Relaxed structures: amorphous Ta80La9Al6Hf5 oxide

A learned potential made each cell by melting and quenching, and DFT then relaxed it at 0 K.

A cell of the glass, with its volume free (Al2HfLa3O72Ta25), relaxed in r2SCAN+rVV10:
103
Lattice="11.3847 0 0 0 11.3847 0 0 0 11.3847" pbc="T T T"
O 9.919 4.64 0.097
O 6.592 6.594 0.382
O 10.371 2.129 0.458
Ta 2.529 4.217 0.635
Ta 0.681 1.232 0.85
O 11.234 10.861 1.003
O 6.611 0.761 1.203
O 3.751 2.603 1.326
Ta 5.031 6.009 1.269
O 8.672 8.318 1.291
O 2.11 9.609 1.316
O 1.023 3.251 1.366
O 4.292 7.699 1.419
Ta 6.889 8.27 1.424
Ta 10.305 3.786 1.804
O 3.353 5.002 2.249
O 8.544 4.189 2.428
O 5.827 9.671 2.421
O 1.441 0.84 2.503
O 5.827 4.594 2.501
Hf 3.705 9.392 2.578
Ta 0.546 10.065 2.654
O 11.102 5.134 2.839
Ta 6.048 0.258 2.863
Ta 4.379 3.233 2.897
O 6.449 6.957 2.885
O 11.364 8.267 2.859
O 4.109 0.045 2.989
O 10.375 2.245 3.072
Ta 7.518 5.381 3.479
O 5.725 2.051 3.551
O 2.102 10.257 3.743
O 8.976 6.58 3.75
O 10.689 10.848 3.838
Al 2.51 0.74 4.02
O 2.965 2.744 3.994
O 7.472 11.193 4.005
Ta 10.849 6.848 4.092
O 3.754 8.092 4.076
O 1.43 6.442 4.409
Ta 10.554 1.248 4.672
O 1.011 1.343 5.01
O 7.292 4.561 5.073
La 1.143 3.916 5.195
O 3.495 0.767 5.515
O 10.718 5.427 5.499
Ta 2.711 7.409 5.451
O 10.404 2.873 5.707
O 10.788 7.926 5.672
O 9.009 0.775 5.785
O 1.824 9.11 5.805
O 7.842 8.96 5.919
O 5.624 10.554 5.866
Ta 7.489 10.886 5.949
O 3.543 5.71 6.046
O 6.633 1.228 6.749
La 8.307 3.078 6.71
Ta 4.711 0.641 6.832
O 6.133 6.696 6.982
O 8.909 6.397 7.078
O 1.281 7.059 7.105
O 3.791 8.001 7.062
O 10.984 10.712 7.108
Ta 10.901 6.292 7.239
Ta 0.59 9.081 7.206
Ta 7.633 7.704 7.335
O 0.667 4.56 7.399
Ta 4.437 6.106 7.761
O 8.242 10.522 7.849
O 4.211 2.259 7.885
O 3.994 10.883 8.096
O 10.601 8.149 8.216
O 5.942 9.172 8.373
O 5.527 4.64 8.456
O 3.013 4.923 8.575
O 1.883 9.299 8.641
O 8.926 4.121 8.657
Ta 3.985 9.042 8.737
Ta 9.973 11.125 8.736
O 9.534 1.524 8.895
O 11.079 5.871 9.204
O 8.002 7.95 9.178
Ta 4.328 3.426 9.324
Ta 1.155 4.575 9.282
O 4.332 7.195 9.317
Ta 7.231 9.906 9.64
O 0.128 3.1 9.673
O 0.167 10.918 9.696
O 6.662 0.265 9.818
Ta 9.531 3.193 10.126
O 9.108 10.096 10.167
O 2.58 3.246 10.302
O 5.297 2.489 10.539
O 3.473 9.547 10.49
La 9.912 7.475 10.629
Ta 1.575 9.937 10.727
O 7.953 2.623 10.896
O 0.497 8.465 10.932
Al 6.641 1.523 11.014
O 1.957 0.551 11.102
O 1.487 5.451 11.072
O 4.292 4.988 11.23
O 6.452 9.243 11.216

A cell of the glass, with its volume free (Al2Hf2La2O70Ta24), relaxed in r2SCAN+rVV10:
100
Lattice="11.134 0 0 0 11.134 0 0 0 11.134" pbc="T T T"
O 5.649 10.795 0.135
O 7.368 2.079 0.208
Ta 10.434 0.643 0.291
O 0.203 9.99 0.339
O 6.467 4.349 0.425
Al 8.466 3.418 0.451
Ta 2.44 1.586 0.564
O 10.008 2.552 0.61
O 2.837 10.828 0.662
O 1.91 3.481 0.929
O 11.071 5.193 0.907
O 4.131 8.403 0.969
O 8.843 0.045 1.053
O 1.142 7.762 1.521
O 8.598 4.778 1.624
Ta 9.8 6.536 1.638
O 4.021 1.683 1.815
O 5.373 6.384 1.765
O 0.835 1.044 1.907
O 7.903 7.052 2.024
Ta 1.103 4.542 2.334
Ta 6.724 5.202 2.251
O 10.035 8.242 2.686
Ta 4.552 7.79 2.804
O 6.101 8.771 2.94
O 5.379 3.989 2.981
O 2.65 5.212 3.114
O 7.001 1.87 3.156
Ta 1.048 8.675 3.235
Ta 5.093 1.973 3.264
O 10.741 5.71 3.26
Ta 8.043 8.617 3.349
O 2.931 8.779 3.295
O 8.425 10.385 3.324
O 0.666 3.133 3.365
Ta 0.417 1.219 3.814
O 0.607 10.395 3.913
Al 8.146 0.862 3.986
O 9.782 1.445 4.037
O 7.387 5.221 4.067
O 5.166 0.227 4.235
O 4.542 6.551 4.264
O 3.797 2.709 4.414
Ta 3.932 4.674 4.612
O 8.752 7.318 4.634
O 0.952 7.523 4.658
O 7.185 9.077 5.127
Hf 10.596 6.277 5.218
O 1.156 1.796 5.484
O 7.619 0.475 5.637
O 5.427 4.325 5.82
Ta 5.918 10.662 5.8
O 8.142 3.162 5.924
O 0.236 4.62 5.89
Ta 7.24 4.735 5.917
O 2.716 4.582 5.952
Ta 8.046 7.889 6.427
O 10.244 8.069 6.391
O 4.646 9.351 6.362
O 8.985 5.816 6.611
O 6.66 6.712 6.576
Ta 1.293 3.248 6.742
O 5.29 0.869 6.946
O 1.77 9.797 6.987
O 10.11 10.914 7.062
Ta 11.116 9.449 7.339
O 2.902 2.175 7.518
La 8.687 1.53 7.589
O 7.122 9.325 7.55
O 2.891 7.185 7.683
O 11.02 2.753 7.861
Hf 3.428 9.137 7.867
O 7.307 4.575 8.026
O 8.665 7.676 8.369
Ta 4.315 1.563 8.481
O 1.98 4.357 8.45
Ta 8.867 5.75 8.649
O 10.647 5.621 8.739
O 6.935 0.699 8.988
O 5.485 3.042 8.958
Ta 2.809 5.91 8.998
O 3.903 10.844 8.984
O 11.067 8.814 9.069
Ta 6.938 8.362 9.241
O 5.045 8.58 9.344
O 4.563 5.518 9.63
Ta 6.209 4.596 9.71
O 9.42 0.639 9.82
O 7.12 6.456 9.787
O 2.459 8.907 9.928
O 8.704 4.274 10.018
La 0.219 3.78 10.095
O 3.552 1.966 10.26
O 1.664 6.447 10.316
O 0.95 1.431 10.462
O 7.711 9.378 10.495
Ta 7.428 0.327 10.744
Ta 0.743 8.341 10.789
Ta 4.074 9.786 10.885
O 10.111 7.371 11.116

A cell of the glass, with its volume free (AlHf2La3O70Ta24), relaxed in r2SCAN+rVV10:
100
Lattice="11.1137 0 0 0 11.1137 0 0 0 11.1137" pbc="T T T"
O 0.849 8.514 0.104
O 3.929 9.294 0.102
Ta 9.049 2.974 0.489
Ta 7.395 8.13 0.503
O 10.993 3.094 0.614
O 4.604 4.456 0.672
Ta 2.453 8.558 1.012
O 7.846 10.108 1.036
O 10.712 6.337 1.103
O 4.229 2.012 1.156
La 10.376 9.963 1.518
O 8.847 1.407 1.597
La 1.714 4.815 1.626
O 2.771 6.875 1.595
O 5.803 8.286 1.718
O 9.003 4.309 1.84
O 8.212 7.228 1.947
O 0.183 0.782 2.347
O 6.468 2.004 2.304
Ta 5.304 3.482 2.291
O 6.38 5.09 2.353
O 1.852 9.714 2.358
Ta 9.526 6.001 2.601
Ta 7.701 0.611 3.02
O 3.761 3.923 3.236
O 1.503 3.135 3.251
O 6.249 10.499 3.285
O 0.069 5.449 3.446
Ta 5.678 8.718 3.487
O 8.979 10.326 3.462
O 10.142 7.738 3.63
Ta 0.629 1.642 3.869
O 4.883 6.686 4.03
O 3.875 9.024 4.103
Ta 6.612 5.715 4.184
O 1.579 7.869 4.173
O 2.203 0.617 4.347
O 8.51 5.586 4.272
O 7.073 7.794 4.309
O 6.125 3.732 4.361
Ta 1.91 9.876 4.38
O 7.639 1.53 4.619
O 2.269 5.509 4.674
O 0.084 10.078 4.736
O 10.186 2.325 4.762
Al 9.582 9.137 4.785
Ta 2.821 3.65 5.004
Ta 0.293 6.651 4.99
Hf 3.319 7.235 5.195
O 4.186 2.297 5.253
Ta 6.036 2.203 5.665
O 1.333 2.756 5.747
O 5.731 0.259 5.776
O 10.68 5.109 6.018
O 10.185 7.789 6.021
O 8.271 9.706 5.952
O 6.534 5.748 6.121
O 2.497 9.355 6.144
Ta 10.5 3.184 6.479
O 3.589 4.448 6.585
O 1.616 7.024 6.576
O 4.423 7.008 6.841
Ta 7.049 10.685 6.952
O 5.903 3.433 7.097
O 8.769 3.763 7.132
La 8.708 6.176 7.079
O 10.091 1.418 7.35
O 7.214 1.47 7.368
Ta 5.05 5.312 7.419
Ta 1.67 8.565 7.755
O 5.668 9.806 7.899
O 0.437 10.042 7.942
O 0.516 3.567 7.997
O 6.816 5.095 8.609
O 8.339 10.607 8.578
Ta 10.441 0.206 8.731
Hf 7.538 3.118 8.665
O 3.184 8.842 8.784
O 0.485 7.579 8.857
O 4.423 5.526 9.209
O 9.406 5.993 9.276
O 3.499 0.405 9.459
O 0.55 1.306 9.541
O 5.46 3.013 9.619
Ta 4.651 9.983 9.565
O 9.62 3.239 9.695
Ta 0.585 3.308 9.844
O 7.865 1.704 10.225
O 6.528 9.265 10.169
O 2.481 2.981 10.302
O 0.797 5.202 10.315
Ta 10.662 6.81 10.298
O 5.709 0.406 10.394
Ta 4.127 1.97 10.445
Ta 5.83 5.005 10.443
Ta 7.672 10.953 10.405
O 9.734 10.917 10.534
O 6.49 6.71 10.798
O 9.184 8.128 10.833
O 7.451 4.022 10.881

A cell of the glass, with its volume free (Al2HfLa3O72Ta25), relaxed in r2SCAN+rVV10:
103
Lattice="11.1922 0 0 0 11.1922 0 0 0 11.1922" pbc="T T T"
O 10.489 5.529 0.024
O 7.871 2.903 0.202
O 5.615 4.423 0.348
O 7.847 6.258 0.377
Ta 2.348 7.797 0.448
O 7.861 8.978 0.424
Ta 3.717 10.655 0.442
O 5.528 10.505 0.509
O 3.674 6.465 0.593
Ta 9.344 10.312 0.647
O 9.675 1.043 0.75
Ta 5.803 6.155 1.214
Al 7.818 1.663 1.42
O 10.551 9.229 1.447
O 3.371 3.058 1.523
O 5.603 8.017 1.461
O 0.704 2.357 1.679
Ta 2.634 4.955 1.704
O 7.809 11.06 1.735
O 6.05 1.812 1.819
O 9.13 4.524 1.764
La 10.181 6.869 1.825
O 2.697 9.239 1.783
O 1.48 6.59 1.878
O 3.326 0.467 2.113
Ta 6.505 9.592 2.05
Ta 5.071 3.169 2.543
O 4.483 5.184 2.466
O 6.956 5.987 2.748
O 8.498 2.311 2.909
Hf 2.131 1.963 3.018
O 7.731 8.608 3.163
O 5.149 10.084 3.216
O 1.979 4.198 3.308
Ta 8.348 4.365 3.448
Ta 3.181 10.134 3.57
O 6.518 3.767 3.684
O 1.548 11.101 3.761
O 9.128 6.169 3.859
O 3.917 2.637 3.962
O 9.479 11.128 4.089
Ta 7.41 7.139 4.449
O 3.069 8.464 4.474
O 5.529 7.341 4.565
Ta 8.781 1.534 4.695
O 9.411 3.478 4.794
O 1.522 2.288 4.984
O 3.757 11.145 5.146
O 3.805 5.296 5.312
O 0.01 7.934 5.254
O 7.023 1.585 5.435
Ta 2.705 3.685 5.514
Ta 3.883 7.139 5.648
La 11.147 10.577 5.599
O 1.114 4.862 5.732
O 7.442 5.629 5.733
O 7.757 8.341 5.916
O 9.928 1.339 6.179
O 4.519 2.429 6.278
Ta 0.4 6.589 6.395
O 9.892 5.545 6.641
O 2.268 7.103 6.636
O 5.91 10.296 6.646
Ta 4.613 0.493 6.712
Ta 6.405 2.769 6.889
La 10.948 3.196 7.094
O 4.932 7.706 7.167
O 8.243 3.327 7.285
Ta 6.541 8.659 7.331
O 9.735 9.668 7.317
O 2.442 3.447 7.384
O 0.899 1.03 7.503
O 5.892 4.502 7.626
Ta 8.194 5.258 7.552
O 3.381 11.154 7.927
O 6.067 1.381 7.986
O 11.118 7.363 8.115
O 7.49 6.999 8.206
O 0.879 5.089 8.694
O 1.045 9.857 8.656
Ta 10.52 9.101 8.816
Ta 1.785 0.426 9.001
O 9.511 5.259 9.026
O 3.665 5.619 9.098
O 6.838 9.193 9.125
Ta 2.432 4.149 9.294
O 7.351 4.614 9.491
O 4.234 3.25 9.585
Ta 5.347 4.75 9.567
Al 10.971 6.231 9.626
O 1.416 2.352 9.671
O 9.464 7.698 9.913
O 9.583 10.318 9.989
O 10.139 3.068 10.216
Ta 7.546 7.669 10.151
O 3.314 0.677 10.347
O 5.826 6.686 10.312
O 0.889 7.501 10.529
O 3.242 9.106 10.562
O 0.709 0.208 10.707
Ta 8.821 4.421 10.859
O 1.962 4.51 11.149
Ta 0.084 1.935 11.186

A cell of the glass, with its volume free (Al2Hf2La3O69Ta23), relaxed in r2SCAN+rVV10:
99
Lattice="10.7669 0 0 0 10.7669 0 0 0 10.7669" pbc="T T T"
La 0.258 1.649 0.008
O 7.142 2.472 0.145
O 8.22 5.78 0.057
Ta 2.956 4.528 0.238
Ta 9.623 8.569 0.232
O 9.711 10.36 0.157
O 9.87 3.816 0.712
O 2.336 6.424 0.746
O 1.104 8.571 0.723
Ta 5.62 2.139 0.877
O 1.894 3.223 0.894
O 3.984 9.354 1.166
O 5.68 6.967 1.411
O 7.903 8.493 1.415
O 4.191 4.735 1.613
Ta 2.189 10.165 1.683
O 6.022 0.411 1.878
Hf 5.871 9.043 1.975
O 10.067 7.833 2.198
O 0.746 5.19 2.328
Ta 1.174 7.217 2.267
O 0.544 10.755 2.354
Ta 10.063 3.917 2.549
O 3.172 0.796 2.58
Al 4.522 6.252 2.562
O 10.46 2.134 2.662
O 6.03 2.656 2.768
O 8.325 4.438 3.029
O 2.113 8.64 3.09
Al 8.636 8.557 3.145
O 2.882 6.248 3.299
O 7.138 9.768 3.518
O 5.127 7.871 3.657
Ta 6.64 0.841 3.83
O 8.456 1.341 3.902
O 2.904 3.272 3.917
O 5.401 5.456 3.868
Ta 10.308 0.601 4.041
Ta 6.712 4.157 3.992
O 7.908 7.259 4.063
O 9.671 9.664 4.065
Ta 1.799 4.831 4.155
Ta 3.125 1.463 4.402
O 0.08 4.039 4.444
O 0.68 6.645 4.355
O 4.833 0.375 4.48
O 1.433 0.843 4.647
O 6.339 2.718 5.14
Ta 6.312 7.128 5.134
O 7.283 5.225 5.412
La 2.483 7.72 5.592
O 2.467 5.128 5.871
La 9.549 5.731 5.93
O 6.764 0.569 5.995
O 10.178 0.841 6.039
O 6.091 8.84 6.084
O 3.552 9.573 6.098
O 3.639 1.533 6.289
O 8.796 3.265 6.305
O 0.709 9.042 6.328
O 5.066 6.302 6.503
O 7.81 7.273 6.635
Ta 4.863 10.704 6.624
Ta 7.131 2.327 6.978
O 0.576 3.761 7.007
Ta 10.097 2.316 7.413
O 8.741 9.678 7.484
O 3.972 3.851 7.616
Ta 10.592 9.921 7.623
O 1.53 6.546 7.668
O 6.593 4.073 7.768
Ta 2.095 4.638 7.801
Ta 7.215 8.603 7.803
O 5.555 1.711 7.902
O 8.386 1.521 8.074
Ta 5.26 5.309 8.188
O 9.358 5.619 8.197
O 5.662 9.799 8.286
O 3.522 0.16 8.363
O 0.325 0.852 8.398
O 6.128 7.152 8.648
Ta 3.86 2.014 8.78
O 2.159 2.85 8.9
O 9.977 3.174 9.148
O 0.137 8.738 9.077
O 3.393 5.571 9.188
O 3.179 8.404 9.345
O 1.091 5.025 9.614
O 8.208 8.161 9.606
Hf 1.584 7.205 9.653
Ta 9.796 5.052 9.869
Ta 4.299 9.756 9.928
O 5.791 5.331 10.064
O 4.787 0.876 10.341
O 4.358 3.173 10.343
Ta 6.74 6.907 10.544
O 10.515 6.753 10.584
O 5.918 8.887 10.6
O 2.239 0.133 10.723

A cell of the glass, with its volume free (Al2HfLa3O72Ta25), relaxed in r2SCAN+rVV10:
103
Lattice="11.4691 0 0 0 11.4691 0 0 0 11.4691" pbc="T T T"
Ta 2.826 8.963 0.014
O 0.138 1.667 0.482
O 9.258 11.397 0.522
O 4.196 5.277 0.588
La 11.459 6.757 0.614
O 2.822 1.174 0.715
Ta 9.827 1.873 0.737
O 5.094 2.529 0.729
O 3.803 10.264 0.939
Ta 4.665 0.566 0.982
O 6.844 4.239 1.003
O 9.867 8.507 1.003
O 2.061 8.01 1.422
O 6.713 11.299 1.379
O 11.304 4.429 1.45
Al 5.195 4.19 1.566
O 0.005 11.071 1.916
Ta 10.014 9.905 2.153
O 2.598 4.395 2.451
O 9.486 2.326 2.551
O 5.047 0.755 2.853
Ta 0.768 4.053 2.939
O 0.523 6.464 2.897
O 0.965 2.175 2.97
O 8.519 10.661 3.163
Ta 6.881 0.245 3.298
O 5.183 4.592 3.27
O 1.953 9.921 3.315
Ta 1.159 0.211 3.402
Ta 1.517 8.008 3.513
O 10.943 8.936 3.477
O 3.207 7 3.66
O 7.357 1.938 4.014
Ta 3.483 5.172 3.984
O 2.784 0.783 4.332
Ta 9.168 2.912 4.431
O 10.897 3.728 4.502
O 1.661 4.949 4.709
O 0 0.014 4.765
O 6.329 10.733 4.78
O 3.62 3.288 4.924
O 8.276 4.468 4.961
O 8.467 8.141 5.07
O 1.238 8.07 5.322
O 5.707 8.308 5.388
La 5.861 3.393 5.459
O 4.362 5.685 5.76
Ta 7.284 9.392 5.814
Ta 2.842 1.759 5.903
O 10.724 5.936 5.855
La 10.967 9.378 5.94
O 9.223 1.886 5.975
Ta 0.553 4.625 6.238
Hf 8.837 6.35 6.156
O 1.328 2.765 6.298
O 8.565 10.749 6.357
Ta 4.987 7.173 6.686
O 6.859 6.437 6.788
O 2.426 0.051 6.887
O 4.502 1.884 6.904
O 3.701 8.489 7.206
O 1.694 5.636 7.372
O 9.367 7.908 7.441
O 6.379 3.954 7.525
Ta 9.253 0.69 7.627
O 6.914 9.058 7.675
O 8.859 5.173 7.846
O 10.759 11.171 7.804
O 1.11 9.307 7.9
Ta 3.154 10.146 7.935
O 11.364 4.048 7.993
O 4.746 11.039 8.212
Al 4.652 1.316 8.611
O 9.648 2.281 8.587
Ta 6.869 5.373 8.56
O 5.134 6.557 8.562
Ta 8.315 8.579 8.962
O 8.13 0.067 9.058
O 3.272 4.581 9.229
Ta 1.392 4.999 9.198
Ta 9.835 4.082 9.275
O 3.095 1.489 9.421
Ta 0.309 9.964 9.444
O 5.813 2.263 9.477
O 7.83 6.936 9.538
O 10.032 9.271 9.569
O 7.946 4.168 9.79
O 2.654 10.087 9.782
O 0.604 0.291 9.922
O 11.011 5.543 9.935
O 5.756 4.893 10.137
O 1.208 3.365 10.21
Ta 4.075 5.93 10.34
O 2.014 6.364 10.412
O 7.528 9.444 10.578
Ta 1.724 1.618 10.686
O 5.591 0.146 10.789
O 4.144 7.845 10.783
Ta 6.633 3.19 10.891
O 0.856 8.906 10.927
Ta 7.498 11.256 10.94
O 9.898 3.355 11.037
O 7.933 1.815 11.272
